Relaxed structures from a DFT study of interstitial H in amorphous In-Ga oxide (In:Ga = 1:2)

They can include metastable forms and reference structures, such as a clean host or a free molecule. Learned potentials proposed many of the starting structures, and made any amorphous part.

A periodic cell (Ga48HIn24O108, charge -1), relaxed in HSE06:
181
Lattice="13.1812 0 0 0 13.1812 0 0 0 13.1812" pbc="T T T"
O 5.831 10.76 0.014
In 3.653 10.826 0.242
Ga 8.2 0.613 0.252
O 7.931 8.574 0.323
In 1.127 8.691 0.333
O 2.911 4.456 0.418
O 1.541 1.879 0.499
O 7.844 5.261 0.708
Ga 9.63 8.8 0.906
O 8.495 12.119 0.902
Ga 4.817 0.61 1.048
In 11.684 6.706 1.021
O 5.212 7.248 1.008
O 8.674 2.189 1.067
In 6.887 3.384 1.148
O 3.262 12.774 1.057
O 1.68 10.564 1.439
Ga 6.835 11.426 1.439
Ga 10.477 11.838 1.391
In 7.224 7.019 1.622
O 4.856 2.316 1.72
O 12.65 8.388 1.749
Ga 0.74 12.127 1.656
In 10.734 2.194 1.856
O 9.627 7.273 1.971
O 12.267 11.39 2.012
O 9.982 10.149 2.093
Ga 2.581 4.708 2.207
O 2.184 8.031 2.222
Ga 1.264 1.989 2.294
O 12.756 2.807 2.341
O 4.181 10.06 2.268
O 5.682 12.607 2.337
O 10.421 0.19 2.427
O 11.189 5.233 2.535
O 0.874 5.458 2.479
O 7.152 10.127 2.617
In 4.302 7.748 2.837
O 1.092 0.266 2.939
Ga 12.256 9.783 2.926
O 2.484 3.08 3.135
O 6.645 3.565 3.176
Ga 12.701 4.427 3.211
Ga 2.392 9.912 3.158
O 3.626 5.727 3.299
Ga 0.966 7.241 3.341
O 6.282 7.413 3.427
Ga 4.72 11.401 3.434
Ga 9.971 6.246 3.524
Ga 8.671 10.217 3.559
In 4.785 2.644 3.734
H 12.608 7.183 3.782
O 10.267 2.413 3.892
O 0.69 9.669 3.924
O 8.299 5.718 4.002
O 2.958 11.638 4.045
Ga 9.636 0.422 4.12
O 7.94 1.14 4.253
O 3.481 8.918 4.413
In 8.205 3.407 4.457
O 8.782 8.604 4.456
O 11.289 9.914 4.479
O 8.867 11.778 4.51
Ga 1.782 12.918 4.623
Ga 7.514 7.26 4.736
O 5.898 11.426 4.843
O 5.139 0.894 4.919
O 12.488 4.428 5.03
Ga 6.781 13.111 4.95
O 1.472 6.758 5.088
O 10.695 6.848 5.073
In 3.072 5.4 5.341
O 4.465 3.838 5.361
Ga 11.262 3.04 5.55
Ga 10.427 8.64 5.542
O 0.352 12.222 5.521
O 2.451 1.063 5.732
O 12.718 1.811 5.672
O 10.407 0.276 5.83
O 9.673 4.007 5.791
In 12.663 6.451 5.778
In 13.047 10.177 5.86
Ga 3.152 8.632 6.159
Ga 12.193 0.043 6.302
O 7.266 3.319 6.392
O 3.968 6.952 6.398
Ga 4.102 0.733 6.52
O 7.04 7.498 6.51
O 12.085 8.422 6.535
In 9.386 11.738 6.657
O 7.326 12.651 6.747
In 1.117 2.485 6.846
Ga 5.524 3.57 6.834
O 1.958 4.39 6.802
O 1.653 9.486 6.816
O 9.407 9.635 6.799
In 5.74 10.97 6.849
O 11.589 11.389 7.106
O 4.492 9.376 7.273
Ga 8.913 3.403 7.39
Ga 5.529 6.811 7.384
O 5.089 1.929 7.526
O 4.432 12.414 7.54
O 10.87 2.869 7.569
O 13.014 6.361 7.833
Ga 8.277 8.577 7.769
O 5.24 5.021 7.901
O 12.282 0.628 8.078
O 8.777 1.663 8.13
O 10.163 7.453 8.22
O 7.214 10.169 8.168
In 6.837 0.957 8.283
Ga 1.133 5.154 8.303
Ga 11.989 7.889 8.411
O 2.048 1.547 8.47
Ga 10.486 1.071 8.581
O 0.211 3.569 8.586
Ga 1.425 9.9 8.638
O 8.515 4.581 8.784
O 12.792 9.64 8.828
O 1.802 11.709 8.875
O 7.804 7.389 9.03
Ga 11.576 11.128 8.986
O 9.958 12.425 8.984
Ga 11.659 3.586 9.051
O 5.128 7.343 9.133
Ga 4.27 8.967 9.112
Ga 9.409 6.185 9.319
In 0.659 0.188 9.355
O 2.566 8.925 9.589
O 2.196 5.648 9.654
Ga 6.777 11.023 9.748
In 3.681 12.079 9.686
O 6.665 2.413 9.847
O 10.957 5.074 9.796
In 4.277 5.353 9.822
O 5.017 10.479 9.897
O 6.693 12.826 9.888
O 4.19 0.858 10
Ga 2.843 2.082 10.053
O 11.067 2.101 10.131
Ga 7.492 3.948 10.238
O 12.079 7.593 10.307
O 10.621 10.19 10.345
O 12.451 12.193 10.361
Ga 6.877 6.973 10.518
O 6.256 5.26 10.58
O 3.429 3.588 10.926
O 1.395 1.272 11.078
O 8.671 6.398 11.116
O 7.886 10.546 11.139
In 9.554 11.876 11.077
In 5.779 1.26 11.289
In 12.135 5.827 11.317
Ga 11.632 9.015 11.351
O 0.273 4.225 11.545
Ga 10.001 2.22 11.639
O 8.793 3.619 11.599
O 5.972 8.197 11.577
O 3.79 6.276 11.675
O 3.011 11.972 11.715
O 9.029 0.645 11.76
In 1.947 5.433 11.865
O 13.103 9.849 12.139
Ga 12.655 11.627 12.108
In 0.073 2.377 12.37
Ga 6.919 9.565 12.366
O 5.887 3.283 12.543
Ga 9.052 5.263 12.503
Ga 2.362 0.312 12.647
O 3.947 1.424 12.568
Ga 4.438 7.656 12.6
O 10.893 11.783 12.75
Ga 4.069 3.266 12.79
O 0.41 6.745 12.773
O 10.8 8.267 12.818
O 3.12 8.909 12.788
O 10.844 5.353 12.87
O 11.294 2.192 12.983
O 6.395 0.493 13.121
O 0.534 12.745 13.099

A periodic cell (Ga48HIn24O108, charge +1), relaxed in r2SCAN:
181
Lattice="13.1812 0 0 0 13.1812 0 0 0 13.1812" pbc="T T T"
O 5.882 10.748 0.001
O 8.076 8.625 0.199
In 1.283 8.671 0.21
In 3.716 10.837 0.207
Ga 8.212 0.591 0.263
O 1.588 1.906 0.546
O 2.858 4.499 0.468
O 7.892 5.321 0.627
O 5.268 7.345 0.938
O 8.515 12.085 0.922
Ga 4.826 0.591 1.047
Ga 9.72 8.717 0.955
O 8.711 2.172 1.07
In 6.997 3.456 1.058
In 11.937 6.48 1.084
O 3.267 12.731 1.09
O 1.666 10.538 1.411
Ga 10.476 11.8 1.427
Ga 6.862 11.371 1.46
In 7.252 7.115 1.555
O 4.616 2.325 1.687
Ga 0.733 12.109 1.671
In 10.726 2.172 1.894
O 9.388 7.27 2.049
O 12.284 11.314 2.03
O 2.131 8.034 2.114
Ga 2.354 4.834 2.187
O 10.058 10.075 2.181
Ga 1.242 2.022 2.337
O 12.49 8.049 2.315
O 4.17 10.056 2.276
O 5.705 12.597 2.318
O 12.727 2.813 2.393
O 0.598 5.565 2.397
O 10.436 0.138 2.476
O 11.063 5.105 2.573
O 7.194 10.014 2.576
In 4.291 7.785 2.748
O 1.072 0.274 2.937
Ga 12.088 9.764 3.008
O 6.638 3.524 3.082
Ga 2.352 9.919 3.124
O 2.325 3.244 3.207
O 3.453 5.839 3.242
Ga 12.614 4.407 3.318
Ga 0.833 7.488 3.336
O 6.232 7.348 3.397
Ga 4.649 11.463 3.397
Ga 9.881 6.204 3.486
Ga 8.654 10.174 3.602
In 4.717 2.767 3.681
O 10.229 2.34 3.938
O 0.645 9.515 3.931
O 2.889 11.608 4.054
Ga 9.605 0.363 4.156
O 7.91 1.115 4.201
O 8.281 5.676 4.174
O 3.34 8.823 4.377
In 8.156 3.361 4.456
O 8.7 8.614 4.606
O 11.236 10.007 4.61
O 8.831 11.724 4.568
Ga 1.719 12.922 4.621
Ga 7.434 7.237 4.727
O 10.872 7.015 4.772
O 5.841 11.471 4.791
O 5.054 0.971 4.862
Ga 6.695 13.175 4.919
O 1.005 6.646 4.951
O 12.407 4.348 5.146
In 2.897 5.468 5.218
O 4.52 4.056 5.258
O 0.321 12.164 5.511
O 12.659 1.715 5.63
Ga 11.181 2.913 5.58
Ga 10.397 8.651 5.585
O 2.363 1.095 5.704
O 9.635 3.963 5.814
O 10.343 0.239 5.902
In 13.033 10.143 5.903
In 12.318 6.271 6.045
Ga 3.161 8.724 6.16
Ga 12.151 13.147 6.325
O 7.208 3.187 6.415
Ga 4.023 0.807 6.47
O 3.709 6.955 6.475
O 6.844 7.541 6.481
O 12.053 8.406 6.595
O 2.044 4.331 6.716
In 9.324 11.685 6.729
O 7.219 12.735 6.727
In 1.021 2.491 6.782
Ga 5.461 3.621 6.769
In 5.639 11.098 6.811
O 1.597 9.372 6.884
O 9.427 9.527 6.973
O 4.491 9.42 7.25
O 11.587 11.333 7.15
Ga 5.341 6.795 7.34
Ga 8.879 3.343 7.397
O 4.931 2.025 7.497
H 1.078 7.406 7.473
O 4.301 12.489 7.505
O 10.839 2.777 7.589
Ga 7.938 8.679 7.621
O 0.459 6.736 7.831
O 5.227 5.033 7.905
O 10.816 6.64 7.893
O 12.263 0.594 8.083
O 7.134 10.296 8.102
In 6.724 1.076 8.24
O 8.725 1.658 8.253
O 0.066 3.852 8.302
Ga 1.397 5.098 8.261
O 1.881 1.7 8.535
Ga 12.063 7.934 8.463
Ga 10.451 1.021 8.588
O 8.558 4.584 8.74
Ga 1.471 9.922 8.707
O 12.837 9.629 8.909
O 1.791 11.728 8.885
O 8.233 7.509 8.955
Ga 11.569 11.094 9.025
O 9.928 12.363 8.975
Ga 11.652 3.512 9.063
O 5.346 7.438 9.081
Ga 4.337 8.983 9.122
Ga 9.623 6.086 9.22
In 0.621 0.201 9.396
O 2.397 5.571 9.627
O 2.615 8.85 9.557
Ga 6.748 11.143 9.73
In 3.682 12.156 9.689
O 6.533 2.561 9.801
In 4.475 5.216 9.927
O 5.007 10.533 9.89
O 6.581 12.932 9.857
O 4.147 0.948 9.963
O 10.946 4.88 9.987
O 11.13 2.013 10.149
Ga 2.787 2.142 10.098
Ga 7.587 3.954 10.212
O 11.953 7.553 10.314
Ga 7.108 7.053 10.369
O 10.639 10.129 10.4
O 12.417 12.175 10.4
O 6.447 5.352 10.571
O 8.863 6.418 11.03
O 1.389 1.253 11.129
O 3.423 3.582 11.056
O 7.894 10.63 11.059
In 9.602 11.869 11.106
In 5.742 1.361 11.29
In 12.203 5.782 11.332
Ga 11.642 8.973 11.438
O 0.353 4.182 11.478
O 6.122 8.224 11.47
Ga 10.041 2.203 11.65
O 8.806 3.592 11.621
O 3.885 6.285 11.646
O 2.984 11.966 11.707
O 9.055 0.63 11.772
In 2.07 5.346 11.821
O 13.167 9.815 12.139
Ga 12.676 11.601 12.14
Ga 7.008 9.609 12.304
In 0.083 2.367 12.416
Ga 9.136 5.289 12.453
Ga 4.579 7.691 12.478
O 3.949 1.363 12.572
O 5.812 3.322 12.581
Ga 2.353 0.293 12.672
O 3.242 8.937 12.681
O 0.491 6.736 12.76
O 10.915 11.696 12.794
O 10.924 5.3 12.906
O 11.31 2.169 13.014
O 11.05 8.208 13.021
O 6.409 0.552 13.126
Ga 4.022 3.17 13.061
O 0.517 12.76 13.129

A periodic cell (Ga48HIn24O108, charge +1), relaxed in HSE06:
181
Lattice="13.1812 0 0 0 13.1812 0 0 0 13.1812" pbc="T T T"
O 8.072 8.636 0.204
In 1.307 8.683 0.193
In 3.727 10.845 0.207
Ga 8.199 0.588 0.253
O 2.86 4.498 0.476
O 1.559 1.893 0.557
O 7.907 5.343 0.614
O 5.256 7.346 0.938
O 8.506 12.091 0.919
Ga 9.713 8.713 0.965
Ga 4.82 0.592 1.056
O 8.721 2.164 1.054
In 7.05 3.482 1.05
In 11.981 6.494 1.068
O 3.272 12.728 1.079
O 1.668 10.54 1.415
Ga 10.473 11.795 1.422
In 7.238 7.128 1.543
Ga 6.859 11.371 1.455
O 4.573 2.305 1.723
Ga 0.731 12.105 1.674
In 10.73 2.143 1.887
O 12.28 11.312 2.031
O 9.338 7.299 2.074
O 2.128 8.04 2.101
Ga 2.343 4.829 2.194
O 10.049 10.081 2.178
Ga 1.22 2.021 2.346
O 12.476 8.045 2.337
O 4.171 10.057 2.275
O 5.698 12.589 2.311
O 12.703 2.814 2.392
O 0.594 5.569 2.382
O 10.427 0.13 2.471
O 11.073 5.158 2.555
O 7.189 10.033 2.587
In 4.286 7.778 2.75
O 1.073 0.269 2.944
Ga 12.096 9.766 3.01
O 6.668 3.5 3.064
Ga 2.357 9.923 3.117
O 2.278 3.255 3.208
O 3.434 5.844 3.25
Ga 12.601 4.418 3.297
Ga 0.839 7.5 3.325
O 6.23 7.339 3.384
Ga 4.658 11.456 3.398
Ga 9.879 6.223 3.478
Ga 8.651 10.173 3.603
In 4.769 2.749 3.692
O 10.239 2.337 3.925
O 0.649 9.523 3.927
O 2.895 11.611 4.047
Ga 9.611 0.367 4.155
O 7.92 1.115 4.23
O 8.29 5.676 4.176
O 3.336 8.821 4.364
In 8.168 3.367 4.457
O 8.688 8.622 4.615
O 11.241 9.997 4.61
O 8.842 11.722 4.566
Ga 1.726 12.915 4.628
Ga 7.433 7.234 4.715
O 10.844 7.017 4.792
O 5.836 11.479 4.802
O 5.079 0.972 4.877
O 1.007 6.649 4.933
Ga 6.713 13.168 4.947
O 12.386 4.373 5.123
In 2.896 5.453 5.219
O 4.502 4.021 5.259
O 0.324 12.167 5.522
Ga 11.195 2.919 5.573
Ga 10.389 8.656 5.593
O 2.379 1.073 5.727
O 12.675 1.731 5.659
O 9.642 3.94 5.808
O 10.364 0.226 5.886
In 13.025 10.148 5.897
In 12.334 6.301 6.007
Ga 3.148 8.722 6.144
Ga 12.161 13.156 6.334
O 7.213 3.252 6.391
O 3.706 6.954 6.449
Ga 4.047 0.799 6.479
O 6.833 7.531 6.47
O 12.057 8.408 6.59
O 2.016 4.335 6.709
In 9.349 11.682 6.704
O 7.237 12.707 6.741
In 1.046 2.478 6.802
Ga 5.466 3.618 6.77
In 5.636 11.088 6.811
O 1.594 9.394 6.866
O 9.406 9.535 6.967
O 4.478 9.419 7.229
O 11.578 11.334 7.155
Ga 5.329 6.792 7.328
Ga 8.876 3.339 7.385
O 4.986 2.006 7.496
H 1.067 7.381 7.482
O 4.322 12.485 7.514
O 10.839 2.773 7.587
Ga 7.925 8.67 7.612
O 0.439 6.715 7.818
O 5.191 5.031 7.895
O 10.794 6.68 7.905
O 12.264 0.581 8.097
O 7.096 10.264 8.106
O 8.725 1.641 8.2
In 6.743 1.042 8.27
O 0.082 3.813 8.337
Ga 1.379 5.086 8.265
Ga 12.057 7.939 8.464
Ga 10.45 1.022 8.591
O 1.892 1.692 8.551
O 8.573 4.562 8.748
Ga 1.465 9.934 8.691
O 8.206 7.495 8.942
O 12.833 9.635 8.893
O 1.806 11.732 8.901
Ga 11.571 11.104 9.033
O 9.938 12.369 8.996
Ga 11.643 3.511 9.056
O 5.319 7.433 9.068
Ga 4.323 8.985 9.098
Ga 9.615 6.084 9.211
In 0.632 0.198 9.398
O 2.604 8.852 9.527
O 2.377 5.563 9.63
Ga 6.736 11.123 9.726
In 3.691 12.157 9.7
O 6.591 2.516 9.842
In 4.452 5.238 9.916
O 4.993 10.523 9.88
O 6.561 12.907 9.862
O 4.143 0.946 9.982
O 10.971 4.9 9.966
O 11.1 2.024 10.142
Ga 2.787 2.141 10.119
Ga 7.593 3.953 10.219
O 11.983 7.564 10.322
Ga 7.095 7.039 10.359
O 10.655 10.138 10.417
O 12.443 12.168 10.399
O 6.43 5.338 10.54
O 3.434 3.59 11.046
O 8.849 6.407 11.012
O 1.378 1.26 11.134
O 7.891 10.628 11.052
In 9.598 11.862 11.107
In 5.723 1.366 11.305
In 12.216 5.789 11.321
Ga 11.648 8.971 11.449
O 0.357 4.199 11.517
O 6.129 8.21 11.472
O 8.821 3.604 11.626
O 3.871 6.298 11.638
Ga 10.037 2.198 11.658
O 3.005 11.979 11.713
O 9.06 0.622 11.777
In 2.081 5.334 11.827
Ga 12.673 11.6 12.14
O 13.162 9.816 12.159
Ga 7.01 9.604 12.296
In 0.087 2.379 12.421
Ga 9.155 5.304 12.443
Ga 4.577 7.693 12.476
O 3.936 1.385 12.585
O 5.814 3.32 12.632
Ga 2.35 0.293 12.678
O 3.254 8.953 12.677
O 0.505 6.755 12.759
O 10.912 11.708 12.791
O 10.938 5.342 12.891
O 11.318 2.175 13.008
O 11.045 8.216 13.033
O 6.396 0.558 13.125
Ga 4.033 3.172 13.105
O 0.525 12.741 13.131
O 5.887 10.739 13.179

A periodic cell (Ga48HIn24O108, charge +1), relaxed in r2SCAN:
181
Lattice="13.1812 0 0 0 13.1812 0 0 0 13.1812" pbc="T T T"
In 1.259 8.686 0.138
O 5.856 10.709 0.093
O 7.993 8.568 0.243
In 3.709 10.848 0.206
Ga 8.212 0.573 0.257
O 2.929 4.472 0.435
O 1.601 1.89 0.513
O 7.868 5.257 0.671
O 5.288 7.255 0.945
Ga 9.639 8.79 0.938
O 8.523 12.077 0.936
Ga 4.855 0.584 1.035
In 11.666 6.599 1.011
O 8.682 2.154 1.074
In 6.925 3.39 1.11
O 3.298 12.735 1.097
O 1.689 10.556 1.345
Ga 10.483 11.808 1.41
Ga 6.889 11.352 1.514
In 7.279 7.028 1.622
Ga 0.709 12.103 1.635
O 4.792 2.319 1.681
In 10.716 2.166 1.861
O 9.529 7.239 1.97
O 12.278 11.286 1.972
O 2.174 8.063 2.077
Ga 2.495 4.716 2.182
O 12.54 8.037 2.247
O 10.06 10.089 2.172
Ga 1.269 1.973 2.305
O 12.751 2.761 2.333
O 5.712 12.569 2.346
O 0.724 5.441 2.365
O 4.147 9.975 2.423
O 10.462 0.143 2.471
O 11.097 5.125 2.528
O 7.261 10.002 2.623
In 4.304 7.759 2.705
O 1.093 0.235 2.916
Ga 0.853 7.226 3.037
Ga 12.119 9.757 3.01
O 6.637 3.572 3.142
Ga 2.293 9.953 3.078
O 2.429 3.13 3.168
Ga 12.627 4.36 3.22
O 3.493 5.817 3.255
O 6.226 7.386 3.431
Ga 4.666 11.464 3.445
Ga 9.942 6.22 3.511
In 4.767 2.666 3.707
Ga 8.732 10.174 3.651
O 10.257 2.384 3.912
O 0.633 9.691 3.897
Ga 9.629 0.4 4.143
O 8.289 5.729 4.077
O 2.907 11.578 4.078
O 7.925 1.133 4.195
In 8.197 3.379 4.445
O 3.116 8.659 4.5
H 2.365 8.001 4.567
O 8.782 8.563 4.58
O 11.203 9.99 4.583
O 8.814 11.769 4.562
Ga 1.747 12.919 4.614
Ga 7.459 7.262 4.747
O 1.221 6.809 4.793
O 10.971 6.996 4.775
O 5.875 11.416 4.823
O 5.093 0.886 4.876
Ga 6.763 13.121 4.909
O 12.479 4.41 5.043
O 4.495 3.949 5.292
In 2.985 5.421 5.267
O 0.329 12.229 5.514
O 12.693 1.785 5.622
Ga 11.237 3.013 5.557
Ga 10.452 8.61 5.642
O 2.416 1.102 5.668
O 9.669 4.043 5.771
O 10.366 0.277 5.877
In 12.616 6.378 5.886
In 13.036 10.205 5.88
Ga 12.167 0.039 6.304
O 7.259 3.247 6.399
Ga 3.158 8.729 6.398
Ga 4.045 0.779 6.496
O 3.767 6.965 6.482
O 6.9 7.554 6.504
O 12.144 8.425 6.546
O 1.897 4.413 6.696
In 9.358 11.732 6.724
O 7.268 12.73 6.731
In 1.079 2.468 6.819
Ga 5.512 3.604 6.784
O 1.645 9.58 6.877
O 9.421 9.602 6.915
In 5.703 11.1 6.857
O 11.604 11.381 7.136
O 4.579 9.398 7.318
Ga 8.931 3.43 7.38
Ga 5.405 6.816 7.366
O 5.006 1.989 7.487
O 10.884 2.88 7.548
O 4.308 12.448 7.517
Ga 8.037 8.693 7.673
O 5.231 5.036 7.88
O 0.048 6.444 7.858
O 10.419 7.131 7.962
O 12.276 0.659 8.064
In 6.806 1.068 8.235
O 8.78 1.714 8.191
O 7.169 10.299 8.152
Ga 1.23 5.129 8.3
Ga 12.062 7.863 8.428
O 2.05 1.546 8.451
Ga 10.474 1.06 8.575
O 0.25 3.573 8.564
O 8.526 4.643 8.731
Ga 1.42 9.921 8.726
O 12.799 9.613 8.899
O 1.766 11.719 8.941
Ga 11.698 3.544 9.047
O 8.037 7.554 9.04
Ga 11.567 11.092 9
O 9.93 12.404 8.95
O 5.233 7.378 9.13
Ga 9.528 6.194 9.242
Ga 4.345 8.989 9.208
In 0.624 0.217 9.373
O 2.606 8.869 9.548
O 2.307 5.596 9.635
In 3.664 12.146 9.682
O 6.576 2.528 9.779
O 10.987 5.001 9.822
Ga 6.766 11.129 9.768
In 4.384 5.287 9.868
O 5.016 10.545 9.947
O 6.675 12.925 9.857
O 4.199 0.915 9.983
Ga 2.831 2.113 10.045
O 11.107 2.059 10.13
Ga 7.548 3.975 10.184
O 12.004 7.569 10.33
Ga 7.002 7.03 10.439
O 10.607 10.161 10.368
O 12.395 12.205 10.37
O 6.358 5.321 10.581
O 3.426 3.579 10.998
O 1.404 1.275 11.086
O 8.774 6.413 11.061
O 7.877 10.629 11.136
In 9.585 11.89 11.076
In 5.804 1.319 11.273
In 12.179 5.788 11.303
Ga 11.629 9.003 11.38
O 6.042 8.243 11.493
Ga 10.018 2.209 11.626
O 8.792 3.594 11.574
O 0.312 4.198 11.557
O 3.833 6.286 11.655
O 2.986 11.972 11.716
O 9.03 0.639 11.758
In 2.018 5.362 11.833
O 13.145 9.851 12.106
Ga 12.654 11.634 12.108
Ga 6.961 9.594 12.344
In 0.075 2.343 12.399
O 5.877 3.277 12.528
Ga 9.06 5.254 12.45
Ga 4.551 7.657 12.519
O 3.971 1.367 12.571
Ga 2.37 0.311 12.66
O 3.251 8.939 12.707
O 10.857 5.295 12.839
O 0.449 6.766 12.78
O 10.899 11.742 12.77
Ga 4.068 3.196 12.898
O 11.291 2.163 12.988
O 10.96 8.307 12.972
O 6.414 0.477 13.109
O 0.51 12.781 13.102

A periodic cell (Ga48HIn24O108, charge +1), relaxed in HSE06:
181
Lattice="13.1812 0 0 0 13.1812 0 0 0 13.1812" pbc="T T T"
In 1.278 8.694 0.132
O 5.852 10.701 0.085
Ga 8.2 0.57 0.244
In 3.711 10.862 0.196
O 7.98 8.582 0.257
O 2.933 4.471 0.427
O 1.564 1.875 0.523
O 7.862 5.258 0.662
O 5.275 7.253 0.937
Ga 9.626 8.795 0.948
O 8.512 12.082 0.927
Ga 4.851 0.595 1.038
In 11.66 6.63 1.006
O 8.682 2.143 1.064
In 6.936 3.387 1.116
O 3.304 12.737 1.082
O 1.702 10.553 1.352
Ga 10.478 11.801 1.407
Ga 6.881 11.358 1.501
In 7.266 7.024 1.596
Ga 0.71 12.09 1.641
O 4.826 2.31 1.709
In 10.714 2.137 1.858
O 9.509 7.246 1.971
O 12.275 11.274 1.967
O 2.177 8.061 2.07
Ga 2.506 4.691 2.18
O 10.039 10.099 2.17
Ga 1.251 1.961 2.315
O 12.733 2.753 2.346
O 12.544 8.028 2.272
O 5.699 12.56 2.333
O 0.741 5.417 2.36
O 4.152 9.961 2.438
O 10.454 0.133 2.469
O 11.117 5.176 2.523
O 7.241 10.034 2.636
In 4.306 7.752 2.7
O 1.094 0.221 2.927
Ga 0.871 7.194 3.011
Ga 12.145 9.757 3.017
O 6.671 3.566 3.143
Ga 2.304 9.953 3.081
O 2.428 3.11 3.151
Ga 12.619 4.363 3.208
O 3.481 5.815 3.257
O 6.234 7.373 3.405
Ga 4.683 11.45 3.447
Ga 9.942 6.241 3.51
Ga 8.717 10.18 3.647
In 4.815 2.659 3.717
O 10.265 2.381 3.901
O 0.644 9.733 3.901
Ga 9.636 0.398 4.146
O 8.306 5.731 4.096
O 2.923 11.582 4.075
O 7.939 1.129 4.222
In 8.211 3.381 4.453
O 3.104 8.644 4.495
H 2.355 7.99 4.554
O 8.776 8.57 4.569
O 11.217 9.982 4.579
O 8.829 11.765 4.567
Ga 1.756 12.906 4.627
Ga 7.46 7.263 4.731
O 1.216 6.804 4.774
O 10.948 6.996 4.803
O 5.876 11.431 4.836
O 5.12 0.897 4.889
Ga 6.779 13.121 4.937
O 12.465 4.425 5.028
O 4.492 3.935 5.289
In 2.994 5.416 5.266
O 0.336 12.233 5.538
Ga 11.249 3.016 5.557
Ga 10.447 8.621 5.64
O 2.429 1.082 5.693
O 12.708 1.8 5.655
O 9.677 4.016 5.775
O 10.388 0.263 5.865
In 12.619 6.398 5.864
In 13.029 10.21 5.881
Ga 12.179 0.049 6.317
O 7.263 3.29 6.388
Ga 3.143 8.728 6.387
Ga 4.07 0.776 6.497
O 3.762 6.967 6.467
O 6.886 7.554 6.485
O 12.137 8.434 6.546
O 1.9 4.416 6.69
In 9.382 11.727 6.708
O 7.285 12.709 6.746
In 1.101 2.474 6.829
Ga 5.516 3.604 6.784
O 1.637 9.587 6.871
O 9.393 9.603 6.899
In 5.703 11.095 6.857
O 11.593 11.376 7.145
O 4.561 9.407 7.298
Ga 8.928 3.418 7.378
Ga 5.398 6.815 7.353
O 5.044 1.979 7.485
O 4.332 12.452 7.525
O 10.878 2.867 7.553
Ga 8.024 8.684 7.667
O 0.042 6.448 7.831
O 5.204 5.039 7.868
O 10.414 7.159 8.002
O 12.272 0.64 8.083
O 8.778 1.694 8.159
O 7.138 10.271 8.158
In 6.818 1.044 8.254
Ga 1.218 5.138 8.287
Ga 12.068 7.865 8.431
O 2.029 1.564 8.475
O 0.236 3.59 8.547
Ga 10.471 1.057 8.584
O 8.538 4.62 8.742
Ga 1.418 9.933 8.717
O 12.801 9.617 8.895
Ga 11.689 3.544 9.04
O 8.011 7.524 9.015
Ga 11.569 11.096 9.01
O 1.782 11.726 8.951
O 9.936 12.404 8.973
O 5.214 7.382 9.112
Ga 9.521 6.184 9.241
Ga 4.335 8.996 9.181
In 0.63 0.213 9.378
O 2.601 8.875 9.526
O 2.288 5.586 9.635
In 3.673 12.151 9.688
O 6.615 2.492 9.807
O 11 5.009 9.819
Ga 6.756 11.117 9.765
In 4.361 5.312 9.852
O 5.005 10.54 9.936
O 6.646 12.908 9.857
O 4.183 0.918 10
Ga 2.818 2.115 10.064
O 11.089 2.069 10.128
Ga 7.544 3.969 10.191
O 12.038 7.572 10.342
Ga 6.99 7.014 10.426
O 10.623 10.166 10.387
O 12.419 12.193 10.373
O 6.336 5.31 10.549
O 3.431 3.59 10.985
O 1.387 1.284 11.095
O 8.754 6.401 11.051
O 7.873 10.628 11.131
In 9.585 11.88 11.082
In 5.786 1.316 11.277
In 12.176 5.792 11.303
Ga 11.639 8.999 11.389
O 6.049 8.228 11.492
Ga 10.016 2.205 11.632
O 8.8 3.598 11.575
O 0.313 4.219 11.582
O 3.817 6.299 11.645
O 3.002 11.991 11.717
O 9.043 0.63 11.762
In 2.012 5.379 11.837
O 13.141 9.847 12.128
Ga 12.653 11.63 12.113
Ga 6.957 9.589 12.335
In 0.075 2.365 12.404
Ga 9.058 5.255 12.446
O 5.885 3.275 12.544
Ga 4.547 7.662 12.511
O 3.956 1.395 12.585
Ga 2.365 0.316 12.668
O 3.258 8.954 12.707
O 10.852 5.336 12.833
O 0.456 6.784 12.787
O 10.898 11.75 12.77
Ga 4.076 3.223 12.863
O 11.296 2.178 12.989
O 10.948 8.322 12.981
O 6.402 0.479 13.098
O 0.523 12.754 13.108
